Relaxed surfaces of Y2MgCu2 (P4/mbm)

Miller indices refer to the conventional cell with roughly a = 7.6 Å, c = 3.7 Å. A slab's termination, or an adsorbate's site, needn't be the most stable one. Unless it was free, the lattice is the bulk crystal's, which may come from another functional.

A (201) slab (12 Cu, 6 Mg and 12 Y atoms, net moment 3 μB), relaxed in r2SCAN:
30
Lattice="7.6249 0 0 0 10.6386 0 0 0 21.9046" pbc="T T F"
Cu 4.852 4.429 7.872
Cu 6.585 9.749 7.872
Y 5.08 1.579 8.006
Y 6.357 6.898 8.006
Mg 7.612 3.775 8.333
Mg 3.825 9.095 8.333
Y 1.329 0.723 8.811
Cu 2.864 3.201 8.831
Y 2.483 6.042 8.811
Cu 0.948 8.52 8.831
Cu 6.701 1.758 10.262
Cu 4.737 7.078 10.262
Y 5.129 4.228 10.576
Y 6.309 9.547 10.576
Mg 3.812 1.148 10.952
Mg 0 6.467 10.952
Y 1.316 3.387 11.328
Y 2.496 8.707 11.328
Cu 0.924 0.537 11.643
Cu 2.888 5.857 11.643
Y 6.296 1.573 13.093
Cu 6.677 4.414 13.074
Y 5.142 6.892 13.093
Cu 4.76 9.733 13.074
Mg 3.799 3.84 13.571
Mg 0.013 9.159 13.571
Y 2.545 0.717 13.899
Y 1.268 6.036 13.899
Cu 1.04 3.186 14.032
Cu 2.773 8.505 14.032

A (201) slab with H added as an adsorbate (12 Cu, 1 H, 6 Mg and 12 Y atoms, net moment 2.7 μB), relaxed in r2SCAN with the first 16 atoms held:
31
Lattice="7.6249 0 0 0 10.6386 0 0 0 21.9046" pbc="T T F"
Cu 4.852 4.429 6.622
Cu 6.585 9.749 6.622
Y 5.08 1.579 6.756
Y 6.357 6.898 6.756
Mg 7.612 3.775 7.083
Mg 3.825 9.095 7.083
Y 1.329 0.723 7.561
Cu 2.864 3.201 7.581
Y 2.483 6.042 7.561
Cu 0.948 8.52 7.581
Cu 6.701 1.758 9.012
Cu 4.737 7.078 9.012
Y 5.129 4.228 9.326
Y 6.309 9.547 9.326
Mg 3.812 1.148 9.702
Mg 0 6.467 9.702
Y 1.313 3.411 10.081
Y 2.468 8.691 10.097
Cu 0.926 0.555 10.37
Cu 2.913 5.865 10.43
Cu 6.659 4.363 11.791
Cu 4.74 9.758 11.773
Y 6.301 1.543 11.855
Y 5.234 6.929 11.924
Mg 3.792 3.871 12.338
Mg 7.609 9.098 12.356
Y 2.524 0.705 12.646
Y 1.167 6.107 12.678
Cu 1.049 3.207 12.77
Cu 2.826 8.491 12.773
H 7.032 7.34 13.209

A (201) slab with H added as an adsorbate (12 Cu, 1 H, 6 Mg and 12 Y atoms, net moment 2.1 μB), relaxed in r2SCAN with the first 16 atoms held:
31
Lattice="7.6249 0 0 0 10.6386 0 0 0 21.9046" pbc="T T F"
Cu 4.852 4.429 6.622
Cu 6.585 9.749 6.622
Y 5.08 1.579 6.756
Y 6.357 6.898 6.756
Mg 7.612 3.775 7.083
Mg 3.825 9.095 7.083
Y 1.329 0.723 7.561
Cu 2.864 3.201 7.581
Y 2.483 6.042 7.561
Cu 0.948 8.52 7.581
Cu 6.701 1.758 9.012
Cu 4.737 7.078 9.012
Y 5.129 4.228 9.326
Y 6.309 9.547 9.326
Mg 3.812 1.148 9.702
Mg 0 6.467 9.702
Y 1.322 3.378 10.095
Y 2.529 8.719 10.064
Cu 0.923 0.531 10.39
Cu 2.883 5.872 10.394
Cu 6.676 4.422 11.814
Y 5.129 6.932 11.823
Y 6.277 1.584 11.896
Cu 4.822 9.783 11.987
Mg 3.79 3.879 12.303
Mg 0.037 9.161 12.295
Y 2.574 0.72 12.662
Y 1.262 6.03 12.654
Cu 1.038 3.185 12.788
Cu 2.744 8.489 12.752
H 4.738 0.476 13.087

A (201) slab with S added as an adsorbate (12 Cu, 6 Mg, 1 S and 12 Y atoms, net moment 2.4 μB), relaxed in r2SCAN with the first 16 atoms held:
31
Lattice="7.6249 0 0 0 10.6386 0 0 0 21.9046" pbc="T T F"
Cu 4.852 4.429 6.622
Cu 6.585 9.749 6.622
Y 5.08 1.579 6.756
Y 6.357 6.898 6.756
Mg 7.612 3.775 7.083
Mg 3.825 9.095 7.083
Y 1.329 0.723 7.561
Cu 2.864 3.201 7.581
Y 2.483 6.042 7.561
Cu 0.948 8.52 7.581
Cu 6.701 1.758 9.012
Cu 4.737 7.078 9.012
Y 5.129 4.228 9.326
Y 6.309 9.547 9.326
Mg 3.812 1.148 9.702
Mg 0 6.467 9.702
Y 1.317 3.409 10.117
Y 2.463 8.681 10.074
Cu 0.95 0.513 10.311
Cu 2.898 5.846 10.405
Cu 4.774 9.655 11.748
Cu 6.715 4.373 11.785
Y 5.151 6.839 11.83
Y 6.286 1.52 11.929
Mg 3.757 3.768 12.301
Mg 0.019 9.239 12.457
Y 2.555 0.624 12.691
Y 1.261 5.933 12.65
Cu 2.797 8.39 12.709
Cu 0.949 3.066 12.941
S 0.285 0.923 13.918

A (201) slab with S added as an adsorbate (12 Cu, 6 Mg, 1 S and 12 Y atoms, net moment 2.4 μB), relaxed in r2SCAN with the first 16 atoms held:
31
Lattice="7.6249 0 0 0 10.6386 0 0 0 21.9046" pbc="T T F"
Cu 4.852 4.429 6.622
Cu 6.585 9.749 6.622
Y 5.08 1.579 6.756
Y 6.357 6.898 6.756
Mg 7.612 3.775 7.083
Mg 3.825 9.095 7.083
Y 1.329 0.723 7.561
Cu 2.864 3.201 7.581
Y 2.483 6.042 7.561
Cu 0.948 8.52 7.581
Cu 6.701 1.758 9.012
Cu 4.737 7.078 9.012
Y 5.129 4.228 9.326
Y 6.309 9.547 9.326
Mg 3.812 1.148 9.702
Mg 0 6.467 9.702
Y 2.486 8.722 10.05
Y 1.351 3.385 10.073
Cu 0.898 0.554 10.425
Cu 2.889 5.867 10.405
Cu 6.718 4.473 11.695
Cu 4.745 9.701 11.739
Y 5.14 6.899 11.834
Y 6.235 1.61 12.019
Mg 0.015 9.164 12.289
Mg 3.809 3.798 12.394
Cu 0.979 3.191 12.704
Y 1.239 6.067 12.66
Cu 2.751 8.493 12.724
Y 2.589 0.741 12.793
S 4.526 1.989 13.978

A (001) slab with Y4 beyond the crystal's formula (12 Cu, 6 Mg and 16 Y atoms, net moment 2.1 μB), relaxed in r2SCAN:
34
Lattice="7.6249 0 0 0 7.6249 0 0 0 26.4285" pbc="T T F"
Y 2.508 1.305 7.785
Y 6.32 2.508 7.785
Y 1.305 5.117 7.785
Y 5.117 6.32 7.785
Cu 4.745 0.932 9.458
Cu 0.932 2.88 9.458
Cu 6.693 4.745 9.458
Cu 2.88 6.693 9.458
Mg 0 0 9.569
Mg 3.812 3.812 9.569
Y 2.506 1.307 11.365
Y 6.318 2.506 11.365
Y 1.307 5.119 11.365
Y 5.119 6.318 11.365
Mg 0 0 13.214
Cu 4.733 0.92 13.214
Cu 0.92 2.892 13.214
Mg 3.812 3.812 13.214
Cu 6.705 4.733 13.214
Cu 2.892 6.705 13.214
Y 2.506 1.307 15.063
Y 6.318 2.506 15.063
Y 1.307 5.119 15.063
Y 5.119 6.318 15.063
Mg 0 0 16.86
Mg 3.812 3.812 16.86
Cu 4.745 0.932 16.971
Cu 0.932 2.88 16.971
Cu 6.693 4.745 16.971
Cu 2.88 6.693 16.971
Y 2.508 1.305 18.644
Y 6.32 2.508 18.644
Y 1.305 5.117 18.644
Y 5.117 6.32 18.644

A (001) slab with Mg2Y2 beyond the crystal's formula (12 Cu, 8 Mg and 14 Y atoms, net moment 0.2 μB), relaxed in r2SCAN:
34
Lattice="7.6249 0 0 0 7.6249 0 0 0 26.4285" pbc="T T F"
Y 2.491 1.305 7.801
Y 1.275 5.087 7.808
Y 5.117 6.303 7.801
Mg 6.282 2.47 7.944
Cu 4.731 0.919 9.441
Cu 2.87 6.683 9.42
Mg 7.602 0.021 9.543
Cu 0.898 2.862 9.463
Mg 3.834 3.79 9.543
Cu 6.674 4.711 9.463
Y 2.496 1.295 11.362
Y 6.3 2.488 11.378
Y 1.305 5.117 11.355
Y 5.108 6.308 11.362
Mg 0 0 13.214
Cu 4.736 0.924 13.213
Cu 0.916 2.897 13.214
Mg 3.812 3.812 13.214
Cu 6.709 4.728 13.214
Cu 2.889 6.701 13.216
Y 2.517 1.316 15.066
Y 6.32 2.508 15.073
Y 1.325 5.137 15.05
Y 5.129 6.33 15.066
Mg 3.791 3.835 16.886
Mg 0.022 7.604 16.886
Cu 4.755 0.942 17.008
Cu 0.95 2.914 16.966
Cu 6.727 4.763 16.966
Cu 2.894 6.706 16.987
Mg 1.342 5.155 18.484
Y 2.508 1.321 18.628
Y 6.35 2.538 18.621
Y 5.134 6.32 18.628

A (001) slab with MgY10 beyond the crystal's formula (22 Cu, 12 Mg and 32 Y atoms, net moment 4.8 μB), relaxed in r2SCAN:
66
Lattice="7.6249 0 0 0 15.2498 0 0 0 26.4285" pbc="T T F"
Y 2.522 1.254 7.787
Y 6.332 2.485 7.791
Y 1.297 5.129 7.794
Y 5.081 6.364 7.802
Y 2.455 9.011 7.825
Y 6.344 10.126 7.804
Y 1.335 12.687 7.806
Y 5.159 13.889 7.788
Cu 4.773 0.891 9.447
Cu 0.949 2.864 9.448
Cu 6.67 4.748 9.451
Cu 2.828 6.754 9.463
Cu 4.707 8.612 9.484
Cu 6.723 12.353 9.499
Cu 2.912 14.261 9.466
Mg 3.816 3.804 9.555
Mg 7.579 7.537 9.574
Mg 3.917 11.446 9.594
Mg 0.038 15.227 9.57
Y 2.532 1.297 11.363
Y 6.321 2.504 11.359
Y 1.306 5.107 11.367
Y 5.082 6.316 11.37
Y 2.481 8.936 11.399
Y 6.339 10.1 11.383
Y 1.335 12.737 11.375
Y 5.148 13.951 11.384
Mg 0.026 0.012 13.212
Cu 4.755 0.918 13.219
Cu 0.929 2.885 13.21
Mg 3.812 3.812 13.214
Cu 6.696 4.74 13.218
Cu 2.87 6.707 13.21
Mg 7.598 7.613 13.216
Cu 4.718 8.553 13.209
Cu 0.911 10.529 13.247
Mg 3.812 11.437 13.214
Cu 6.714 12.346 13.181
Cu 2.907 14.321 13.219
Y 2.477 8.923 15.044
Y 1.286 12.775 15.046
Y 5.144 13.939 15.03
Y 2.542 1.309 15.059
Y 6.319 2.518 15.062
Y 1.304 5.121 15.07
Y 5.093 6.328 15.066
Y 6.29 10.137 15.053
Mg 3.708 11.429 16.834
Mg 0.046 0.088 16.854
Mg 3.809 3.82 16.874
Mg 7.587 7.648 16.859
Cu 0.902 10.522 16.93
Cu 2.918 14.262 16.945
Cu 4.797 0.871 16.965
Cu 0.955 2.877 16.977
Cu 6.676 4.761 16.981
Cu 2.852 6.734 16.982
Cu 4.713 8.613 16.962
Y 2.544 1.261 18.626
Y 6.328 2.496 18.635
Y 1.293 5.14 18.637
Y 5.103 6.371 18.642
Y 2.466 8.985 18.64
Y 6.29 10.188 18.622
Y 1.281 12.749 18.625
Y 5.169 13.864 18.603

A (001) slab with Cu4Mg10 beyond the crystal's formula (12 Cu, 14 Mg and 8 Y atoms), relaxed in r2SCAN:
34
Lattice="7.6249 0 0 0 7.6249 0 0 0 26.4285" pbc="T T F"
Mg 2.539 1.273 8.087
Mg 6.352 2.539 8.087
Mg 1.273 5.085 8.087
Mg 5.085 6.352 8.087
Mg 0 0 9.492
Cu 4.754 0.942 9.48
Cu 0.942 2.871 9.48
Mg 3.812 3.812 9.492
Cu 6.683 4.754 9.48
Cu 2.871 6.683 9.48
Y 2.521 1.292 11.364
Y 6.333 2.521 11.364
Y 1.292 5.104 11.364
Y 5.104 6.333 11.364
Mg 0 0 13.214
Cu 4.749 0.937 13.214
Cu 0.937 2.876 13.214
Mg 3.812 3.812 13.214
Cu 6.688 4.749 13.214
Cu 2.876 6.688 13.214
Y 2.521 1.292 15.065
Y 6.333 2.521 15.065
Y 1.292 5.104 15.065
Y 5.104 6.333 15.065
Mg 0 0 16.937
Cu 4.754 0.942 16.948
Cu 0.942 2.871 16.948
Mg 3.812 3.812 16.937
Cu 6.683 4.754 16.948
Cu 2.871 6.683 16.948
Mg 2.539 1.273 18.342
Mg 6.352 2.539 18.342
Mg 1.273 5.085 18.342
Mg 5.085 6.352 18.342

A (001) slab with Mg4 beyond the crystal's formula (12 Cu, 10 Mg and 12 Y atoms, net moment 0.3 μB), relaxed in r2SCAN:
34
Lattice="7.6249 0 0 0 7.6249 0 0 0 26.4285" pbc="T T F"
Y 2.468 1.344 7.812
Y 5.157 6.281 7.812
Mg 6.317 2.504 7.974
Mg 1.308 5.121 7.974
Cu 4.734 0.921 9.395
Cu 2.891 6.704 9.395
Mg 0 0 9.545
Cu 0.915 2.897 9.473
Mg 3.812 3.812 9.545
Cu 6.71 4.728 9.473
Y 2.504 1.308 11.359
Y 6.309 2.496 11.365
Y 1.316 5.129 11.365
Y 5.12 6.317 11.359
Mg 0 0 13.214
Cu 4.736 0.924 13.214
Cu 0.91 2.903 13.214
Mg 3.812 3.812 13.214
Cu 6.715 4.722 13.214
Cu 2.889 6.701 13.214
Y 2.504 1.308 15.07
Y 6.309 2.496 15.063
Y 1.316 5.129 15.063
Y 5.12 6.317 15.07
Mg 0 0 16.884
Mg 3.812 3.812 16.884
Cu 4.734 0.921 17.034
Cu 0.915 2.897 16.956
Cu 6.71 4.728 16.956
Cu 2.891 6.704 17.034
Mg 6.317 2.504 18.455
Mg 1.308 5.121 18.455
Y 2.468 1.344 18.617
Y 5.157 6.281 18.617

A (001) slab with Cu2Mg7 beyond the crystal's formula (12 Cu, 12 Mg and 10 Y atoms), relaxed in r2SCAN:
34
Lattice="7.6249 0 0 0 7.6249 0 0 0 26.4285" pbc="T T F"
Y 2.531 1.281 7.831
Mg 6.374 2.513 8.025
Mg 1.3 5.063 8.025
Mg 5.104 6.334 8.053
Cu 4.756 0.939 9.448
Cu 2.874 6.681 9.448
Cu 0.948 2.864 9.454
Mg 3.833 3.827 9.512
Cu 6.697 4.74 9.481
Mg 7.61 7.604 9.512
Y 2.521 1.292 11.345
Y 6.337 2.511 11.362
Y 1.302 5.1 11.362
Y 5.11 6.327 11.377
Mg 0 0 13.214
Cu 4.75 0.937 13.214
Cu 0.926 2.886 13.223
Mg 3.812 3.812 13.214
Cu 6.699 4.739 13.206
Cu 2.875 6.688 13.214
Y 2.514 1.298 15.051
Y 6.323 2.525 15.067
Y 1.288 5.114 15.067
Y 5.104 6.333 15.083
Mg 0.015 0.021 16.917
Cu 0.928 2.884 16.948
Mg 3.792 3.798 16.917
Cu 4.751 0.944 16.98
Cu 6.677 4.76 16.974
Cu 2.868 6.686 16.98
Mg 2.521 1.291 18.376
Mg 6.325 2.561 18.403
Mg 1.251 5.112 18.403
Y 5.094 6.344 18.598

A (001) slab with Mg12Y4 beyond the crystal's formula (8 Cu, 16 Mg and 12 Y atoms), relaxed in r2SCAN:
36
Lattice="7.6249 0 0 0 7.6249 0 0 0 26.4285" pbc="T T F"
Mg 4.889 1.077 7.079
Mg 1.077 2.736 7.079
Mg 6.548 4.889 7.079
Mg 2.736 6.548 7.079
Mg 0 0 7.792
Mg 3.812 3.812 7.792
Y 2.527 1.285 9.582
Y 6.34 2.527 9.582
Y 1.285 5.097 9.582
Y 5.097 6.34 9.582
Mg 0 0 11.356
Cu 4.743 0.931 11.359
Cu 0.931 2.882 11.359
Mg 3.812 3.812 11.356
Cu 6.694 4.743 11.359
Cu 2.882 6.694 11.359
Y 2.517 1.296 13.214
Y 6.329 2.517 13.214
Y 1.296 5.108 13.214
Y 5.108 6.329 13.214
Mg 0 0 15.073
Cu 4.743 0.931 15.069
Cu 0.931 2.882 15.069
Mg 3.812 3.812 15.073
Cu 6.694 4.743 15.069
Cu 2.882 6.694 15.069
Y 2.527 1.285 16.847
Y 6.34 2.527 16.847
Y 1.285 5.097 16.847
Y 5.097 6.34 16.847
Mg 0 0 18.637
Mg 3.812 3.812 18.637
Mg 4.889 1.077 19.349
Mg 1.077 2.736 19.349
Mg 6.548 4.889 19.349
Mg 2.736 6.548 19.349

A (001) slab with Mg2Y8 beyond the crystal's formula (24 Cu, 14 Mg and 32 Y atoms, net moment 5.7 μB), relaxed in r2SCAN:
70
Lattice="7.6249 0 0 0 15.2498 0 0 0 30.138" pbc="T T F"
Mg 0 0 7.83
Y 2.513 1.327 9.621
Y 6.315 2.51 9.639
Y 1.312 5.119 9.634
Y 5.116 6.322 9.65
Y 2.509 8.927 9.65
Y 6.313 10.13 9.634
Y 1.31 12.74 9.639
Y 5.112 13.923 9.621
Cu 4.735 0.93 11.331
Cu 0.937 2.901 11.333
Cu 6.697 4.758 11.319
Cu 2.875 6.692 11.321
Cu 4.749 8.557 11.321
Cu 0.928 10.492 11.319
Cu 6.688 12.349 11.333
Cu 2.89 14.319 11.331
Mg 0 0 11.371
Mg 3.814 3.823 11.426
Mg 0 7.625 11.414
Mg 3.811 11.427 11.426
Y 2.504 1.306 13.206
Y 6.323 2.516 13.212
Y 1.304 5.129 13.228
Y 5.116 6.326 13.233
Y 2.509 8.924 13.233
Y 6.321 10.121 13.228
Y 1.302 12.734 13.212
Y 5.121 13.944 13.206
Mg 0 0 15.044
Cu 4.739 0.924 15.053
Cu 0.925 2.887 15.056
Mg 3.812 3.812 15.069
Cu 6.699 4.738 15.082
Cu 2.886 6.701 15.085
Mg 0 7.625 15.094
Cu 4.739 8.549 15.085
Cu 0.925 10.512 15.082
Mg 3.812 11.437 15.069
Cu 6.699 12.363 15.056
Cu 2.886 14.326 15.053
Y 2.509 1.299 16.905
Y 6.321 2.496 16.91
Y 1.302 5.109 16.926
Y 5.121 6.319 16.932
Y 2.504 8.93 16.932
Y 6.323 10.141 16.926
Y 1.304 12.754 16.91
Y 5.116 13.951 16.905
Mg 0 0 18.724
Mg 3.811 3.802 18.712
Mg 3.814 11.448 18.712
Cu 4.749 0.932 18.817
Cu 0.928 2.867 18.819
Cu 6.688 4.724 18.805
Cu 2.89 6.695 18.807
Mg 0 7.625 18.767
Cu 4.735 8.555 18.807
Cu 0.937 10.525 18.805
Cu 6.697 12.383 18.819
Cu 2.875 14.317 18.817
Y 2.509 1.302 20.488
Y 6.313 2.506 20.504
Y 1.31 5.115 20.499
Y 5.112 6.298 20.517
Y 2.513 8.952 20.517
Y 6.315 10.135 20.499
Y 1.312 12.744 20.504
Y 5.116 13.947 20.488
Mg 0 7.625 22.308

A (001) slab with Y6 beyond the crystal's formula (24 Cu, 12 Mg and 30 Y atoms, net moment 3.9 μB), relaxed in r2SCAN:
66
Lattice="7.6249 0 0 0 15.2498 0 0 0 26.4285" pbc="T T F"
Y 2.489 1.325 7.771
Y 6.312 2.524 7.772
Y 1.293 5.096 7.829
Y 1.287 12.851 7.8
Y 5.146 13.964 7.758
Y 5.133 6.303 7.858
Y 6.275 10.14 7.858
Cu 4.741 0.942 9.449
Cu 6.687 12.366 9.429
Cu 0.921 2.885 9.476
Cu 6.697 4.755 9.475
Cu 2.889 6.721 9.522
Mg 0.071 7.659 9.523
Cu 4.682 8.568 9.522
Cu 0.926 10.53 9.483
Mg 3.757 11.392 9.533
Cu 2.891 14.33 9.458
Mg 7.614 0.036 9.569
Mg 3.811 3.816 9.566
Y 5.124 13.933 11.339
Y 2.498 1.312 11.356
Y 6.299 2.52 11.36
Y 1.311 5.135 11.378
Y 5.139 6.328 11.395
Y 2.484 8.941 11.364
Y 6.329 10.112 11.374
Y 1.284 12.761 11.357
Mg 7.611 0.005 13.179
Cu 4.728 0.903 13.196
Cu 0.912 2.888 13.203
Mg 3.812 3.812 13.214
Cu 6.713 4.737 13.226
Cu 2.897 6.722 13.233
Mg 0.014 7.619 13.249
Cu 4.722 8.558 13.233
Cu 0.942 10.531 13.226
Mg 3.812 11.437 13.214
Cu 6.683 12.344 13.203
Cu 2.903 14.317 13.195
Y 2.485 1.297 15.033
Y 6.314 2.49 15.051
Y 1.326 5.104 15.069
Y 5.127 6.313 15.072
Y 2.5 8.942 15.09
Y 6.34 10.114 15.072
Y 1.295 12.762 15.054
Y 5.141 13.934 15.064
Cu 4.736 0.904 16.907
Mg 3.814 3.809 16.863
Mg 0.011 7.589 16.86
Mg 3.868 11.483 16.896
Cu 6.699 12.345 16.946
Cu 2.943 14.307 16.907
Mg 7.554 15.216 16.906
Cu 0.928 2.87 16.954
Cu 6.704 4.74 16.952
Cu 2.884 6.683 16.98
Cu 4.734 8.545 16.971
Cu 0.938 10.509 16.999
Y 2.492 1.322 18.57
Y 6.332 2.529 18.599
Y 6.338 10.024 18.629
Y 1.35 12.735 18.571
Y 1.313 5.101 18.656
Y 5.136 6.3 18.658
Y 2.479 8.91 18.671

A (001) slab with Mg9Y2 beyond the crystal's formula (10 Cu, 14 Mg and 12 Y atoms), relaxed in r2SCAN:
36
Lattice="7.6249 0 0 0 7.6249 0 0 0 26.4285" pbc="T T F"
Mg 4.891 1.076 7.081
Mg 6.722 4.716 7.067
Mg 2.737 6.546 7.081
Mg 0.058 0.163 7.686
Cu 0.966 2.847 7.735
Mg 3.649 3.754 7.686
Y 5.12 6.317 9.529
Y 2.506 1.306 9.591
Y 6.332 2.545 9.582
Y 1.267 5.105 9.582
Cu 4.745 0.914 11.331
Cu 2.898 6.692 11.331
Mg 7.615 0.004 11.356
Cu 0.923 2.89 11.394
Mg 3.808 3.822 11.356
Cu 6.687 4.75 11.37
Y 2.525 1.288 13.217
Y 6.314 2.502 13.214
Y 1.31 5.123 13.214
Y 5.1 6.337 13.212
Cu 6.702 4.735 15.035
Cu 4.727 0.933 15.098
Cu 0.937 2.875 15.059
Mg 3.817 3.803 15.073
Cu 2.88 6.711 15.098
Mg 0.01 7.621 15.073
Y 6.358 2.519 16.847
Y 1.293 5.08 16.847
Y 5.119 6.319 16.838
Y 2.504 1.308 16.899
Mg 3.975 3.87 18.743
Cu 6.659 4.778 18.694
Mg 7.567 7.462 18.743
Mg 4.888 1.079 19.348
Mg 2.734 6.549 19.348
Mg 0.903 2.909 19.362
